Relaxed structures from a DFT study of a Si dangling bond (backed by two Si and one Ge) near the interface of HfO2/SiO2 on Si0.75Ge0.25(001) strained to Si

They can include metastable forms and reference structures, such as a clean host or a free molecule. Learned potentials proposed many of the starting structures, and made any amorphous part.

A periodic cell (Ge22H3Hf33O130Si100, charge -1), relaxed in r2SCAN:
288
Lattice="10.8885 0 0 0 10.8885 0 1.0626 -0.3853 38.1647" pbc="T T T"
O 2.843 2.76 0.062
O 8.313 8.13 0.11
Si 4.048 3.858 0.225
Si 9.476 9.267 0.202
Si 1.595 1.745 0.328
Si 1.998 7.056 0.297
Si 4.069 9.385 0.283
Si 7.206 6.978 0.402
Si 7.501 1.798 0.491
Si 9.141 3.567 0.487
Ge 2.826 0.053 1.543
Si 0.243 8.136 1.502
Si 8.513 0.046 1.636
Si 5.675 2.771 1.61
Si 3.068 5.502 1.639
Ge 5.59 8.178 1.63
Ge 8.303 5.388 1.734
Ge 0.069 2.752 1.764
Si 4.292 1.373 2.942
Ge 1.558 4.207 3.001
Si 9.808 6.788 2.966
Si 1.519 9.519 2.973
Ge 7.021 9.608 2.974
Si 6.916 4.088 3.136
Si 4.336 6.802 3.11
Si 9.767 1.29 3.175
Si 5.612 0.037 4.375
Ge 2.932 2.733 4.364
Si 8.345 2.709 4.429
Si 0.202 5.505 4.438
Si 2.912 8.196 4.37
Ge 8.404 8.156 4.356
Si 5.651 5.469 4.516
Si 0.258 10.841 4.473
Si 1.587 1.364 5.811
Si 6.975 1.362 5.755
Si 4.26 4.103 5.791
Si 9.734 4.092 5.783
Si 7.041 6.826 5.83
Si 1.567 6.851 5.759
Si 4.285 9.544 5.772
Si 9.742 9.518 5.782
Ge 8.353 0.001 7.144
Ge 5.612 2.711 7.149
Si 2.966 0.039 7.172
Si 0.207 2.73 7.167
Ge 2.908 5.481 7.167
Si 8.409 5.468 7.178
Ge 11.073 8.147 7.176
Si 5.656 8.191 7.173
Si 9.732 1.367 8.535
Ge 6.998 4.112 8.547
Si 4.293 1.367 8.595
Si 1.545 4.103 8.554
Si 4.318 6.816 8.557
Si 9.725 6.798 8.604
Si 7.007 9.533 8.572
Ge 1.571 9.565 8.554
Si 5.688 0.024 9.947
Si 11.032 -0.001 9.919
Si 2.947 2.791 9.909
Ge 8.352 2.692 9.962
Si 11.1 5.45 9.955
Si 5.632 5.457 9.954
Ge 2.97 8.179 9.97
Si 8.361 8.179 9.951
Si 1.556 1.387 11.137
Si 9.704 4.112 11.286
Si 1.567 6.807 11.338
Si 6.978 6.827 11.293
Si 4.375 9.563 11.314
Si 6.996 1.337 11.417
Si 4.31 4.102 11.376
Si 9.692 9.541 11.368
Ge 2.972 0.126 12.533
Ge 11.061 2.658 12.544
Si 2.992 5.545 12.716
Ge 8.336 5.476 12.691
Si 11.109 8.191 12.694
Si 8.316 -0.047 12.823
Si 5.633 2.697 12.794
Ge 5.699 8.2 12.771
Ge 1.577 4.068 13.882
Si 1.673 9.594 13.89
Si 9.765 1.315 14.058
Si 6.977 4.099 14.149
Si 9.74 6.859 14.077
Si 4.333 1.244 14.156
Si 4.229 6.948 14.203
Ge 6.952 9.577 14.406
Si 2.668 2.482 15.212
Si 10.922 5.214 15.219
Si 0.551 0.18 15.289
Si 8.713 2.975 15.305
Si 5.84 5.769 15.428
Si 3.335 8.857 15.38
Si 8.231 7.866 15.607
O 1.559 1.391 15.741
Si 5.109 10.51 15.736
O 9.82 4.104 15.799
O 7.073 6.744 15.882
H 0.794 5.822 16.332
O 3.068 3.308 16.564
O 8.182 2.206 16.654
O 11.182 10.258 16.707
O 2.46 8.643 16.814
O 5.132 5.395 16.858
O 8.889 8.077 17.119
Si 1.273 9.36 17.659
Si 7.869 2.713 18.148
Si 2.599 3.379 18.1
O 6.48 3.542 18.084
O 1.075 3.977 18.234
O 10.03 5.912 18.168
Si 5.315 4.647 18.261
Si 9.781 7.505 18.344
O 11.21 8.258 18.382
O 2.68 1.906 18.74
O 9.231 3.466 18.661
O 3.829 4.215 18.788
Si 10.508 4.489 18.792
O 1.944 10.256 18.841
O 7.489 1.492 19.117
O 5.937 5.579 19.445
Si 2.06 0.753 19.659
O 9.004 7.735 19.792
O 0.56 1.282 20.043
O 6.675 10.068 20.142
Si 7.537 0.546 20.402
O 10.73 4.727 20.375
O 9.126 0.239 20.632
Si 6.376 5.177 20.948
O 2.917 0.571 21.022
Si 10.396 1.026 21.21
O 7.822 4.528 21.242
Si 9.19 7.98 21.381
Hf 5.996 8.783 21.44
O 5.277 4.143 21.588
O 6.366 6.643 21.67
O 7.062 1.218 21.79
O 3.246 5.749 21.819
O 10.346 8.948 21.773
Hf 9.715 4.456 21.966
O 10.032 2.406 22.065
O 4.148 8.222 22.06
O 9.321 6.569 22.241
O 7.84 8.549 22.209
O 2.836 3.136 22.319
Si 3.881 4.353 22.339
O 1.545 7.69 22.307
O 11.069 0.278 22.488
Si 3.007 7.174 22.527
O 5.404 10.254 22.72
Hf 3.13 1.024 22.921
O 11.284 4.805 23.301
Hf 0.692 9.228 23.282
O 2.587 9.947 23.444
Hf 7.571 6.614 23.478
Hf 6.571 0.838 23.67
O 4.888 1.937 23.725
O 1.589 1.807 23.897
O 3.835 4.583 24.001
O 6.461 4.986 23.978
Hf 10.432 1.533 24.104
O 8.851 4.85 24.11
O 8.403 1.965 24.161
O 3.335 7.188 24.204
O 5.873 7.591 24.209
Hf 1.839 3.82 24.323
Hf 4.441 9.175 24.267
O 11.455 7.819 24.817
Hf 10.42 6.023 24.878
O 8.717 7.437 24.938
O 10.63 10.593 24.885
O 6.215 10.133 25.038
Hf 5.031 5.904 25.139
O 3.711 0.322 25.22
Hf 7.498 3.591 25.164
O 10.991 3.061 25.412
O 1.369 5.469 25.62
O 6.569 1.658 25.69
Hf 4.531 2.181 25.861
O 2.71 3.002 26.054
O 5.581 3.995 26.092
Hf 2.149 7.305 26.16
O 3.709 8.758 26.178
O 6.691 6.258 26.483
O 3.75 6.007 26.663
O 8.598 9.755 26.672
O 9.781 5.983 26.758
Hf 6.815 -0.255 26.898
Hf 8.291 7.57 26.93
Hf 10.518 10.407 26.937
O 1.451 0.761 27.003
O 1.275 9.107 27.021
O 7.989 3.742 27.059
Hf 3.018 10.459 27.052
O 9.918 1.438 27.186
Hf 0.934 2.702 27.304
O 4.685 0.884 27.506
O 6.484 8.81 27.707
Hf 6.502 4.9 28.044
O 1.937 6.89 28.224
O 9.967 7.931 28.17
O 7.259 1.12 28.338
O 10.383 3.9 28.351
Hf 8.87 2.481 28.527
O 2.231 3.779 28.471
O 4.895 3.663 28.619
Hf 3.373 5.458 28.646
O 8.017 6.155 28.702
Hf 9.949 5.841 28.898
O 5.216 6.379 29
O 2.767 9.704 29.02
O 10.613 10.32 29.024
Hf 0.826 8.497 29.128
Hf 5.589 1.866 29.352
O 0.917 1.854 29.5
Hf 5.756 8.318 29.537
O 7.292 3.452 29.554
O 5.403 10.475 29.815
O 3.72 1.494 30.046
Hf 2.349 2.957 30.349
O 11.06 6.922 30.264
O 9.27 1.864 30.423
O 2.894 5.1 30.532
O 7.373 8.193 30.514
Hf 10.892 0.475 30.734
Hf 3.599 10.35 30.672
O 9.53 4.65 30.885
O 4.396 8.458 31.04
O 0.91 9.346 31.038
O 5.842 2.489 31.388
Hf 7.921 3.227 31.544
O 1.938 0.839 31.751
O 1.046 3.671 31.803
Si 10.566 4.487 32.105
Si 7.702 8.389 32.084
O 3.494 3.365 32.219
O 7.064 4.914 32.217
O 9.162 7.826 32.347
Hf 11.155 7.853 32.294
O 9.872 0.078 32.426
O 2.383 7.197 32.409
O 7.454 9.936 32.459
Hf 2.503 5.168 32.611
Si 4.824 2.586 32.664
O 7.796 1.688 32.774
O 11.224 5.797 32.77
O 6.491 7.575 32.9
O 3.201 9.821 32.85
O 4.253 1.1 33.029
Si 8.399 0.23 33.072
Si 2.739 0.46 33.14
O 4.715 5.928 33.085
Hf 4.043 7.935 33.111
O 9.743 3.57 33.202
Si 6.365 5.922 33.234
O 5.432 3.304 33.996
O 11.183 8.709 34.081
O 1.914 0.765 34.456
O 2.432 5.175 34.57
O 7.175 5.823 34.647
O 8.252 0.047 34.694
Si 9.966 3.418 34.867
O 3.405 7.587 34.964
O 11.495 2.869 35.196
O 8.772 2.489 35.399
O 9.626 4.899 35.402
O 9.247 7.454 35.381
O 3.476 2.529 35.465
Si 5.103 2.783 35.527
Si 10.745 8.123 35.515
Si 1.944 1.948 35.58
Si 8.477 6.045 35.608
Si 2.428 6.425 35.596
Si 7.793 1.221 35.708
O 6.18 1.546 35.651
O 11.806 6.953 35.861
O 5.44 3.776 36.775
O 10.811 9.194 36.762
O 1.851 1.258 37.039
O 2.835 5.855 37.063
O 7.865 5.968 37.107
O 8.117 0.759 37.209
H 5.781 9.572 37.237
H 10.693 3.611 37.327
O 4.019 7.901 37.963

A periodic cell (Ge22H3Hf33O130Si100, net moment 1 μB), relaxed in r2SCAN:
288
Lattice="10.8885 0 0 0 10.8885 0 1.0626 -0.3853 38.1647" pbc="T T T"
O 2.838 2.772 0.079
O 8.307 8.142 0.126
Si 4.045 3.868 0.222
Si 9.473 9.277 0.199
Si 1.59 1.755 0.326
Si 1.996 7.064 0.292
Si 4.067 9.396 0.279
Si 7.201 6.986 0.4
Si 7.498 1.808 0.485
Si 9.138 3.577 0.484
Ge 2.823 0.063 1.54
Si 0.24 8.143 1.498
Si 8.511 0.057 1.634
Si 5.673 2.78 1.607
Si 3.067 5.512 1.637
Ge 5.584 8.186 1.629
Ge 8.299 5.395 1.732
Ge 0.062 2.76 1.762
Si 4.289 1.381 2.936
Ge 1.553 4.217 2.994
Si 9.804 6.796 2.96
Si 1.515 9.528 2.968
Ge 7.016 9.62 2.967
Si 6.911 4.097 3.133
Si 4.331 6.812 3.109
Si 9.762 1.3 3.173
Ge 8.398 8.166 4.346
Si 5.608 0.047 4.37
Ge 2.927 2.742 4.355
Si 8.341 2.719 4.425
Si 0.197 5.513 4.432
Si 2.906 8.206 4.367
Si 0.253 -0.04 4.467
Si 5.646 5.478 4.512
Si 1.583 1.373 5.801
Si 6.97 1.374 5.751
Si 4.253 4.111 5.784
Si 9.729 4.102 5.777
Si 7.037 6.837 5.821
Si 1.561 6.859 5.754
Si 9.736 9.526 5.773
Si 4.28 9.554 5.766
Ge 8.348 0.009 7.134
Ge 5.606 2.723 7.143
Si 2.961 0.048 7.163
Si 0.204 2.738 7.156
Ge 2.9 5.488 7.16
Si 8.404 5.479 7.169
Si 5.651 8.2 7.163
Ge 11.064 8.154 7.169
Si 9.729 1.376 8.522
Si 1.537 4.111 8.546
Ge 6.993 4.127 8.538
Si 4.31 6.826 8.545
Ge 1.565 9.573 8.541
Si 4.287 1.376 8.585
Si 9.717 6.805 8.598
Si 7.001 9.542 8.56
Si 5.683 0.033 9.933
Si 11.028 0.007 9.905
Ge 8.352 2.706 9.947
Si 2.941 2.798 9.899
Si 5.625 5.474 9.944
Si 11.089 5.453 9.948
Si 8.351 8.189 9.942
Ge 2.957 8.182 9.958
Si 1.539 1.404 11.129
Si 9.694 4.12 11.285
Si 1.555 6.81 11.328
Si 6.978 6.835 11.29
Si 9.69 9.547 11.348
Si 4.365 9.57 11.294
Si 6.995 1.348 11.394
Si 4.302 4.117 11.357
Ge 2.942 0.112 12.509
Ge 11.048 2.666 12.546
Si 2.969 5.535 12.705
Ge 8.325 5.479 12.694
Si 11.086 8.183 12.681
Si 8.335 -0.017 12.794
Si 5.654 2.734 12.762
Ge 5.668 8.199 12.76
Ge 1.559 4.071 13.889
Si 1.631 9.598 13.876
Si 4.287 1.328 14.078
Si 9.763 1.324 14.068
Si 9.738 6.847 14.08
Si 6.977 4.104 14.163
Si 4.226 6.907 14.193
Ge 7.047 9.53 14.356
Si 2.636 2.499 15.236
Si 10.914 5.211 15.237
Si 0.536 0.177 15.304
Si 8.703 2.97 15.325
Si 5.035 10.391 15.35
Si 3.239 8.761 15.351
Si 5.832 5.756 15.453
Si 8.251 7.83 15.632
O 1.563 1.373 15.746
O 9.81 4.103 15.805
O 7.054 6.754 15.888
H 0.791 5.822 16.343
O 3.061 3.302 16.582
O 8.166 2.196 16.662
O 11.175 10.245 16.71
O 2.455 8.641 16.82
O 5.114 5.403 16.874
O 8.893 8.069 17.129
Si 1.263 9.36 17.681
Si 2.589 3.376 18.127
O 6.467 3.542 18.061
Si 7.854 2.71 18.164
O 1.063 3.969 18.235
O 10.028 5.903 18.166
Si 5.309 4.649 18.281
Si 9.78 7.492 18.368
O 11.21 8.248 18.387
O 2.68 1.898 18.749
O 9.222 3.461 18.657
O 3.82 4.218 18.798
Si 10.498 4.482 18.812
O 1.956 10.261 18.833
O 7.453 1.488 19.118
O 5.944 5.576 19.45
Si 2.059 0.75 19.683
O 8.996 7.732 19.797
O 11.445 1.268 20.047
O 6.661 10.064 20.142
Si 7.526 0.54 20.411
O 10.725 4.726 20.384
O 9.12 0.247 20.607
O 2.919 0.56 21.034
Si 6.383 5.182 20.963
Si 10.384 1.024 21.216
O 7.827 4.524 21.234
Si 9.191 7.984 21.391
Hf 5.993 8.792 21.47
O 5.28 4.149 21.591
O 6.38 6.653 21.671
O 10.362 8.946 21.749
O 7.064 1.21 21.799
O 3.246 5.748 21.821
Hf 9.711 4.455 21.989
O 4.142 8.221 22.04
O 10.025 2.409 22.06
O 9.317 6.573 22.242
O 7.85 8.565 22.218
O 2.846 3.131 22.321
Si 3.883 4.355 22.347
O 1.543 7.687 22.31
O 11.042 0.273 22.495
Si 3.007 7.175 22.528
O 5.386 10.269 22.733
Hf 3.141 1.024 22.943
O 11.287 4.806 23.304
Hf 0.688 9.225 23.285
O 2.58 9.945 23.448
Hf 7.575 6.628 23.494
Hf 6.572 0.842 23.689
O 4.895 1.948 23.738
O 1.586 1.805 23.892
O 3.835 4.589 24.006
O 6.464 4.998 23.977
Hf 10.43 1.53 24.116
O 8.854 4.854 24.109
O 8.403 1.971 24.162
O 3.341 7.196 24.204
O 5.873 7.606 24.2
Hf 1.84 3.819 24.33
Hf 4.433 9.184 24.284
O 11.456 7.819 24.819
Hf 10.424 6.023 24.891
O 8.725 7.444 24.946
O 10.63 10.592 24.891
O 6.215 10.139 25.046
Hf 5.032 5.913 25.141
O 3.711 0.326 25.214
Hf 7.497 3.596 25.169
O 10.993 3.064 25.415
O 1.373 5.47 25.625
O 6.574 1.663 25.7
Hf 4.535 2.189 25.875
O 2.71 3.001 26.056
O 5.581 4.001 26.088
Hf 2.15 7.307 26.168
O 3.709 8.762 26.186
O 6.693 6.263 26.479
O 3.753 6.013 26.665
O 8.597 9.758 26.679
O 9.783 5.985 26.766
Hf 6.814 -0.255 26.911
Hf 8.292 7.575 26.94
Hf 10.515 10.409 26.946
O 1.449 0.765 27.005
O 1.274 9.11 27.025
O 7.989 3.747 27.061
Hf 3.014 10.464 27.06
O 9.917 1.442 27.188
Hf 0.932 2.705 27.313
O 4.684 0.882 27.508
O 6.485 8.808 27.712
Hf 6.502 4.905 28.047
O 1.937 6.893 28.227
O 9.967 7.934 28.176
O 7.259 1.123 28.345
O 10.382 3.903 28.357
Hf 8.869 2.484 28.532
O 2.233 3.78 28.475
O 4.897 3.66 28.611
Hf 3.373 5.46 28.649
O 8.016 6.161 28.704
Hf 9.949 5.844 28.907
O 5.217 6.379 29.003
O 2.764 9.71 29.022
O 10.612 10.323 29.03
Hf 0.827 8.501 29.134
Hf 5.59 1.869 29.358
O 0.915 1.856 29.502
Hf 5.757 8.319 29.543
O 7.291 3.458 29.557
O 5.402 10.476 29.816
O 3.72 1.497 30.05
O 11.061 6.926 30.27
O 9.269 1.87 30.428
Hf 2.348 2.958 30.355
O 2.895 5.102 30.536
O 7.374 8.195 30.52
Hf 10.891 0.479 30.74
Hf 3.598 10.353 30.675
O 9.528 4.656 30.889
O 4.394 8.46 31.043
O 0.911 9.351 31.042
O 5.842 2.495 31.392
Hf 7.919 3.233 31.548
O 1.938 0.847 31.755
O 1.044 3.677 31.807
Si 10.566 4.494 32.108
Si 7.701 8.394 32.09
O 3.491 3.37 32.225
O 7.063 4.919 32.223
Hf 11.154 7.858 32.296
O 9.871 0.083 32.431
O 2.382 7.202 32.414
O 9.161 7.832 32.356
O 7.452 9.941 32.463
Hf 2.502 5.173 32.612
Si 4.823 2.591 32.667
O 7.795 1.695 32.782
O 11.223 5.803 32.777
O 6.489 7.58 32.905
O 3.201 9.827 32.854
O 4.252 1.107 33.038
Si 8.398 0.235 33.074
Si 2.739 0.466 33.144
O 4.712 5.932 33.09
Hf 4.043 7.941 33.113
O 9.742 3.577 33.206
Si 6.362 5.927 33.238
O 5.431 3.311 33.999
O 11.186 8.713 34.086
O 1.913 0.772 34.461
O 2.427 5.179 34.575
O 8.25 0.052 34.698
O 7.172 5.828 34.652
Si 9.964 3.424 34.868
O 3.404 7.593 34.97
O 11.493 2.876 35.204
O 8.773 2.495 35.407
O 9.624 4.904 35.41
O 9.246 7.46 35.391
O 3.475 2.536 35.477
Si 5.102 2.789 35.526
Si 10.746 8.128 35.517
Si 1.942 1.956 35.58
Si 8.476 6.051 35.608
Si 2.426 6.432 35.595
Si 7.791 1.228 35.706
O 6.179 1.554 35.66
O 11.807 6.963 35.876
O 5.437 3.783 36.778
O 10.806 9.203 36.766
O 1.847 1.267 37.043
O 2.836 5.859 37.065
O 7.863 5.975 37.111
O 8.114 0.764 37.211
H 5.784 9.583 37.238
H 10.698 3.628 37.331
O 4.014 7.913 37.967

A periodic cell (Ge22H3Hf33O130Si100, charge +1), relaxed in r2SCAN:
288
Lattice="10.8885 0 0 0 10.8885 0 1.0626 -0.3853 38.1647" pbc="T T T"
O 2.827 2.79 0.099
O 8.292 8.164 0.143
Si 4.038 3.881 0.216
Si 9.466 9.289 0.192
Si 1.578 1.771 0.323
Si 1.987 7.074 0.284
Si 4.053 9.414 0.271
Si 7.191 7.002 0.394
Si 7.493 1.822 0.477
Si 9.131 3.595 0.477
Ge 2.809 0.078 1.537
Si 0.23 8.155 1.491
Si 8.507 0.074 1.629
Si 5.666 2.793 1.602
Si 3.06 5.528 1.635
Ge 5.571 8.205 1.624
Ge 8.287 5.41 1.728
Ge 0.05 2.777 1.763
Si 4.277 1.397 2.927
Ge 1.542 4.236 2.987
Si 9.791 6.811 2.951
Si 1.501 9.543 2.961
Ge 7.004 9.643 2.958
Si 6.898 4.114 3.127
Si 4.318 6.832 3.104
Si 9.748 1.318 3.171
Ge 2.915 2.758 4.348
Ge 8.383 8.183 4.335
Si 5.594 0.069 4.367
Si 8.326 2.739 4.422
Si 0.182 5.53 4.428
Si 2.89 8.224 4.364
Si 0.24 -0.024 4.461
Si 5.631 5.496 4.506
Si 6.949 1.404 5.75
Si 1.54 6.879 5.749
Si 1.57 1.39 5.791
Si 4.235 4.13 5.775
Si 9.716 4.118 5.771
Si 7.022 6.855 5.811
Si 9.717 9.544 5.761
Si 4.268 9.571 5.756
Ge 8.324 0.027 7.118
Si 11.079 2.753 7.148
Si 2.95 0.065 7.151
Ge 5.59 2.761 7.153
Ge 2.878 5.503 7.151
Si 8.39 5.499 7.162
Si 5.636 8.215 7.156
Ge 11.037 8.175 7.168
Si 9.708 1.387 8.5
Si 1.522 4.125 8.539
Si 4.296 6.835 8.53
Ge 1.555 9.588 8.524
Si 6.986 9.557 8.548
Si 4.271 1.392 8.574
Ge 6.989 4.164 8.552
Si 9.697 6.816 8.596
Si 5.67 0.048 9.921
Si 11.008 0.02 9.878
Ge 8.346 2.72 9.944
Si 2.928 2.813 9.888
Si 11.067 5.463 9.945
Ge 2.933 8.179 9.941
Si 8.331 8.212 9.945
Si 5.612 5.524 9.971
Si 1.48 1.447 11.097
Si 4.294 4.125 11.345
Si 9.654 4.158 11.287
Si 1.537 6.811 11.322
Si 6.955 6.902 11.333
Si 4.314 9.602 11.256
Si 9.696 9.553 11.328
Si 6.983 1.36 11.381
Ge 2.858 0.124 12.451
Ge 11.02 2.7 12.554
Si 5.655 2.749 12.749
Si 2.949 5.519 12.688
Ge 8.282 5.495 12.719
Si 11.068 8.177 12.677
Si 8.357 0.006 12.759
Ge 5.58 8.309 12.849
Ge 1.59 4.034 13.899
Si 1.631 9.574 13.861
Si 4.283 1.285 13.989
Si 9.784 1.31 14.065
Si 9.764 6.803 14.081
Si 6.984 4.075 14.189
Si 4.212 6.841 14.2
Ge 7.223 9.551 14.414
Si 5.034 10.197 14.964
Si 0.542 0.138 15.313
Si 2.657 2.442 15.25
Si 8.72 2.933 15.344
Si 10.945 5.169 15.254
Si 3.204 8.666 15.333
Si 5.839 5.727 15.47
O 1.566 1.338 15.745
Si 8.306 7.762 15.661
O 9.821 4.077 15.801
O 7.035 6.773 15.861
H 0.805 5.806 16.356
O 3.097 3.246 16.58
O 8.192 2.152 16.673
O 11.174 10.209 16.712
O 2.48 8.66 16.818
O 5.117 5.404 16.888
O 8.921 8.011 17.149
Si 1.271 9.344 17.7
O 6.511 3.553 18.012
Si 2.618 3.334 18.135
Si 7.875 2.689 18.176
O 1.095 3.935 18.226
O 10.062 5.858 18.172
Si 5.338 4.631 18.29
Si 9.815 7.442 18.398
O 11.243 8.201 18.377
O 2.704 1.854 18.744
O 9.257 3.419 18.652
O 3.853 4.176 18.791
Si 10.532 4.439 18.831
O 1.954 10.243 18.846
O 7.427 1.489 19.133
O 5.967 5.552 19.456
Si 2.075 0.731 19.709
O 9.025 7.698 19.806
O 0.578 1.266 20.06
O 6.675 10.048 20.145
Si 7.535 0.525 20.422
O 10.758 4.688 20.394
O 9.138 0.252 20.576
O 2.94 0.537 21.047
Si 6.406 5.17 20.977
Si 10.393 1.017 21.222
O 7.851 4.508 21.225
Si 9.212 7.971 21.403
Hf 6.008 8.785 21.491
O 5.299 4.139 21.597
O 6.406 6.645 21.67
O 10.387 8.936 21.732
O 7.089 1.187 21.814
O 3.263 5.733 21.822
Hf 9.729 4.442 22.008
O 4.155 8.206 22.021
O 10.033 2.399 22.064
O 9.337 6.56 22.25
O 7.875 8.557 22.223
O 2.87 3.114 22.323
O 1.558 7.673 22.309
Si 3.901 4.342 22.355
O 11.039 0.258 22.501
Si 3.024 7.163 22.526
O 5.393 10.263 22.744
Hf 3.162 1.012 22.965
O 11.304 4.795 23.308
Hf 0.703 9.211 23.287
Hf 7.593 6.624 23.505
O 2.592 9.93 23.451
Hf 6.588 0.83 23.708
O 4.916 1.943 23.75
O 1.596 1.793 23.892
O 3.848 4.58 24.011
O 6.48 4.994 23.977
Hf 10.441 1.516 24.129
O 8.87 4.843 24.11
O 8.415 1.962 24.169
O 3.359 7.19 24.201
O 5.888 7.604 24.192
Hf 1.855 3.808 24.338
Hf 4.443 9.177 24.296
O 11.472 7.806 24.819
Hf 10.439 6.012 24.9
O 10.644 10.577 24.896
O 8.742 7.436 24.952
Hf 5.046 5.907 25.142
O 6.223 10.13 25.058
O 3.718 0.322 25.212
Hf 7.508 3.588 25.175
O 11.006 3.055 25.418
O 1.389 5.46 25.63
O 6.589 1.653 25.713
Hf 4.549 2.184 25.888
O 2.723 2.99 26.061
O 5.594 3.996 26.086
Hf 2.162 7.298 26.172
O 3.72 8.755 26.192
O 6.705 6.255 26.478
O 3.767 6.006 26.667
O 8.605 9.751 26.684
O 9.796 5.975 26.772
Hf 6.821 -0.265 26.926
Hf 8.303 7.57 26.948
O 1.456 0.758 27.008
O 1.283 9.1 27.027
Hf 10.523 10.401 26.952
O 8.001 3.74 27.065
Hf 3.02 10.457 27.064
O 9.924 1.434 27.189
Hf 0.94 2.697 27.319
O 4.693 0.869 27.512
O 6.499 8.793 27.718
Hf 6.512 4.899 28.049
O 1.947 6.883 28.23
O 9.977 7.927 28.179
O 7.268 1.113 28.356
O 10.392 3.894 28.363
Hf 8.878 2.476 28.536
O 2.244 3.77 28.48
O 4.907 3.646 28.604
Hf 3.381 5.451 28.651
O 8.025 6.156 28.706
Hf 9.957 5.835 28.911
O 5.226 6.367 29.007
O 2.77 9.703 29.023
O 10.62 10.316 29.034
Hf 0.837 8.494 29.136
Hf 5.598 1.863 29.362
O 0.922 1.848 29.506
Hf 5.765 8.308 29.548
O 7.298 3.452 29.56
O 5.407 10.463 29.816
O 3.729 1.49 30.057
O 11.069 6.921 30.275
O 9.276 1.865 30.434
Hf 2.353 2.95 30.36
O 2.904 5.095 30.539
O 7.382 8.188 30.526
Hf 10.896 0.473 30.744
Hf 3.604 10.344 30.676
O 9.533 4.653 30.892
O 4.398 8.451 31.047
O 0.921 9.346 31.045
O 5.848 2.489 31.396
Hf 7.925 3.228 31.549
O 1.944 0.844 31.76
O 1.049 3.675 31.81
Si 10.571 4.491 32.11
Si 7.706 8.39 32.095
O 3.495 3.364 32.23
O 7.067 4.914 32.226
Hf 11.158 7.853 32.293
O 9.877 0.077 32.437
O 2.386 7.198 32.418
O 9.166 7.829 32.367
O 7.455 9.938 32.468
Hf 2.507 5.17 32.611
Si 4.828 2.587 32.669
O 7.802 1.694 32.791
O 11.227 5.8 32.781
O 6.492 7.577 32.909
O 3.21 9.825 32.859
Si 8.402 0.232 33.076
Si 2.746 0.463 33.147
O 4.259 1.106 33.052
O 4.715 5.928 33.095
Hf 4.049 7.938 33.112
O 9.746 3.576 33.211
Si 6.365 5.924 33.237
O 5.433 3.312 34.002
O 11.196 8.709 34.088
O 1.919 0.771 34.465
O 2.425 5.175 34.579
O 8.253 0.05 34.703
O 7.174 5.826 34.655
Si 9.965 3.426 34.868
O 3.409 7.591 34.976
O 11.492 2.878 35.212
O 8.777 2.497 35.419
O 9.626 4.903 35.42
O 9.251 7.46 35.401
O 3.476 2.536 35.49
Si 5.102 2.791 35.524
Si 10.751 8.127 35.514
Si 1.942 1.958 35.576
Si 8.478 6.051 35.605
Si 2.428 6.431 35.591
Si 7.792 1.23 35.703
O 6.18 1.559 35.67
O 11.813 6.967 35.893
O 5.433 3.788 36.78
O 10.803 9.208 36.765
O 1.839 1.275 37.047
O 2.839 5.859 37.067
O 7.861 5.984 37.111
O 8.109 0.766 37.214
H 5.766 9.608 37.233
H 10.708 3.656 37.335
O 3.999 7.93 37.972
